Relaxed crystal structures

CoO2 (P-3m1), relaxed in PBE:
{"group": "P-3m1", "cell": {"a": 2.816, "c": 5.249}, "sites": [["Co", "1a", 0, 0, 0], ["O", "2d", "1/3", "2/3", 0.1779]]}

CoO2 (I4/m), no spin, relaxed in PBE:
{"group": "I4/m", "cell": {"a": 9.521, "c": 2.845}, "sites": [["Co", "8h", 0.3488, 0.1641, 0], ["O", "8h", 0.1561, 0.2053, 0], ["O", "8h", 0.542, 0.1612, 0]]}

VS2 (P-3m1), relaxed in PBE:
{"group": "P-3m1", "cell": {"a": 3.19, "c": 6.777}, "sites": [["V", "1a", 0, 0, 0], ["S", "2d", "1/3", "2/3", 0.2163]]}

ScS2 (P-3m1), relaxed in PBE:
{"group": "P-3m1", "cell": {"a": 3.76, "c": 5.575}, "sites": [["Sc", "1a", 0, 0, 0], ["S", "2d", "1/3", "2/3", 0.2421]]}

CoS2 (P-3m1), relaxed in PBE:
{"group": "P-3m1", "cell": {"a": 3.32, "c": 4.855}, "sites": [["Co", "1a", 0, 0, 0], ["S", "2d", "1/3", "2/3", 0.2397]]}

NiO2 (P-3m1), relaxed in PBE:
{"group": "P-3m1", "cell": {"a": 2.821, "c": 5.413}, "sites": [["Ni", "1a", 0, 0, 0], ["O", "2d", "1/3", "2/3", 0.1741]]}

BiO2 (P-3m1), relaxed in PBE:
{"group": "P-3m1", "cell": {"a": 3.575, "c": 5.483}, "sites": [["Bi", "1a", 0, 0, 0], ["O", "2d", "1/3", "2/3", 0.1797]]}
